Relaxed crystal structures

K2PdI4 (P4/mmm), relaxed in r2SCAN+rVV10:
{"group": "P4/mmm", "cell": {"a": 7.939, "c": 4.5}, "sites": [["K", "2e", 0, 0.5, 0.5], ["Pd", "1a", 0, 0, 0], ["I", "4j", 0.235, 0.235, 0]]}

Ag2ZnI4 (I-4), relaxed in r2SCAN+rVV10:
{"group": "I-4", "cell": {"a": 6.245, "c": 12.32}, "sites": [["Zn", "2a", 0, 0, 0], ["Ag", "2b", 0, 0, 0.5], ["Ag", "2c", 0, 0.5, 0.25], ["I", "8g", 0.2557, 0.2144, 0.1284]]}

Cs2HgI4 (P21/m), relaxed in r2SCAN+rVV10:
{"group": "P2_1/m", "cell": {"a": 7.735, "b": 8.29, "c": 10.995, "beta": 110.49}, "sites": [["Cs", "2e", 0.1578, 0.25, 0.4643], ["Cs", "2e", 0.7076, 0.25, 0.9084], ["Hg", "2e", 0.5906, 0.25, 0.278], ["I", "2e", 0.2144, 0.25, 0.1365], ["I", "2e", 0.6907, 0.25, 0.553], ["I", "4f", 0.235, 0.0169, 0.7863]]}

Cs2HgI4 (P21/m), relaxed in r2SCAN:
{"group": "P2_1/m", "cell": {"a": 7.991, "b": 8.479, "c": 11.219, "beta": 111.73}, "sites": [["Cs", "2e", 0.1578, 0.25, 0.462], ["Cs", "2e", 0.706, 0.25, 0.9133], ["Hg", "2e", 0.5875, 0.25, 0.2814], ["I", "2e", 0.217, 0.25, 0.1381], ["I", "2e", 0.6886, 0.25, 0.5529], ["I", "4f", 0.2446, 0.013, 0.7818]]}

ZnIn2I4 (P21), relaxed in r2SCAN+rVV10:
{"group": "P2_1", "cell": {"a": 7.611, "b": 7.96, "c": 9.26, "beta": 107.91}, "sites": [["In", "2a", 0.7303, 0.25, 0.5546], ["In", "2a", 0.7464, 0.233, 0.0645], ["Zn", "2a", 0.284, 0.2957, 0.7], ["I", "2a", 0.0936, 0.3272, 0.4149], ["I", "2a", 0.0817, 0.3181, 0.8812], ["I", "2a", 0.482, 0.0222, 0.7548], ["I", "2a", 0.5359, 0.5331, 0.7713]]}

In2SnI4 (Pbam), relaxed in r2SCAN+rVV10:
{"group": "Pbam", "cell": {"a": 8.842, "b": 13.931, "c": 4.65}, "sites": [["Sn", "2a", 0, 0, 0], ["In", "4h", 0.1026, 0.3198, 0.5], ["I", "4h", 0.2321, 0.0577, 0.5], ["I", "4g", 0.3749, 0.2887, 0]]}

In2GeI4 (Pbam), relaxed in r2SCAN+rVV10:
{"group": "Pbam", "cell": {"a": 9.112, "b": 13.392, "c": 4.429}, "sites": [["Ge", "2a", 0, 0, 0], ["In", "4h", 0.0966, 0.3219, 0.5], ["I", "4h", 0.2061, 0.0653, 0.5], ["I", "4g", 0.3693, 0.2966, 0]]}

Tl2SnI4 (Pbam), relaxed in r2SCAN+rVV10:
{"group": "Pbam", "cell": {"a": 8.82, "b": 14.045, "c": 4.698}, "sites": [["Sn", "2a", 0, 0, 0], ["Tl", "4h", 0.0971, 0.3227, 0.5], ["I", "4h", 0.232, 0.056, 0.5], ["I", "4g", 0.3751, 0.2905, 0]]}

CdIn2I4 (P21), relaxed in r2SCAN+rVV10:
{"group": "P2_1", "cell": {"a": 7.918, "b": 8.122, "c": 9.025, "beta": 106.63}, "sites": [["In", "2a", 0.7378, 0.25, 0.562], ["In", "2a", 0.7311, 0.2279, 0.0554], ["Cd", "2a", 0.2709, 0.2954, 0.6898], ["I", "2a", 0.0655, 0.3475, 0.3869], ["I", "2a", 0.0726, 0.3365, 0.8978], ["I", "2a", 0.4809, 0.0136, 0.7453], ["I", "2a", 0.5415, 0.5354, 0.763]]}

BeIn2I4 (P21), relaxed in r2SCAN+rVV10:
{"group": "P2_1", "cell": {"a": 7.157, "b": 7.688, "c": 9.779, "beta": 109.98}, "sites": [["In", "2a", 0.7042, 0.2648, 0.5374], ["In", "2a", 0.7803, 0.25, 0.0838], ["Be", "2a", 0.3026, 0.2959, 0.7147], ["I", "2a", 0.1293, 0.3121, 0.4538], ["I", "2a", 0.0797, 0.304, 0.8516], ["I", "2a", 0.5051, 0.0379, 0.7761], ["I", "2a", 0.5317, 0.5375, 0.7877]]}

BeGa2I4 (P21), relaxed in r2SCAN:
{"group": "P2_1", "cell": {"a": 7.452, "b": 7.868, "c": 9.016, "beta": 108.12}, "sites": [["Ga", "2a", 0.749, 0.25, 0.5497], ["Ga", "2a", 0.736, 0.2079, 0.0566], ["Be", "2a", 0.2885, 0.3233, 0.699], ["I", "2a", 0.0982, 0.3544, 0.4282], ["I", "2a", 0.0918, 0.3421, 0.8698], ["I", "2a", 0.4669, 0.0615, 0.7441], ["I", "2a", 0.5173, 0.5524, 0.7656]]}

Tl2GeI4 (P21212), relaxed in r2SCAN:
{"group": "P2_12_12", "cell": {"a": 8.924, "b": 13.764, "c": 4.814}, "sites": [["Tl", "4c", 0.0971, 0.3145, 0.0028], ["Ge", "2a", 0, 0, 0.5802], ["I", "4c", 0.1264, 0.7981, 0.5074], ["I", "4c", 0.2144, 0.0573, 0.9742]]}

Tl2GeI4 (P21212), relaxed in r2SCAN+rVV10:
{"group": "P2_12_12", "cell": {"a": 8.872, "b": 13.686, "c": 4.538}, "sites": [["Tl", "4c", 0.091, 0.3266, 0.0012], ["Ge", "2a", 0, 0, 0.5445], ["I", "4c", 0.1269, 0.7985, 0.5037], ["I", "4c", 0.2143, 0.06, 0.9871]]}

Tl2GeI4 (Pbam), relaxed in r2SCAN+rVV10:
{"group": "Pbam", "cell": {"a": 8.896, "b": 13.74, "c": 4.463}, "sites": [["Ge", "2a", 0, 0, 0], ["Tl", "4h", 0.0894, 0.3293, 0.5], ["I", "4h", 0.2135, 0.0602, 0.5], ["I", "4g", 0.3735, 0.2993, 0]]}

Tl2GeI4 (P-62m), relaxed in r2SCAN+rVV10:
{"group": "P-62m", "cell": {"a": 14.252, "c": 4.464}, "sites": [["Ge", "3f", 0.3352, 0, 0], ["Tl", "1a", 0, 0, 0], ["Tl", "2d", "1/3", "2/3", 0.5], ["Tl", "3g", 0.7102, 0, 0.5], ["I", "3g", 0.1809, 0, 0.5], ["I", "3g", 0.4686, 0, 0.5], ["I", "6j", 0.4482, 0.2425, 0]]}

Tl2GeI4 (Pbca), relaxed in r2SCAN+rVV10:
{"group": "Pbca", "cell": {"a": 7.45, "b": 8.548, "c": 17.735}, "sites": [["Ge", "4a", 0, 0, 0], ["Tl", "8c", -0.0281, 0.1026, 0.3492], ["I", "8c", 0.1717, 0.3106, 0.0292], ["I", "8c", 0.9133, 0.9878, 0.165]]}
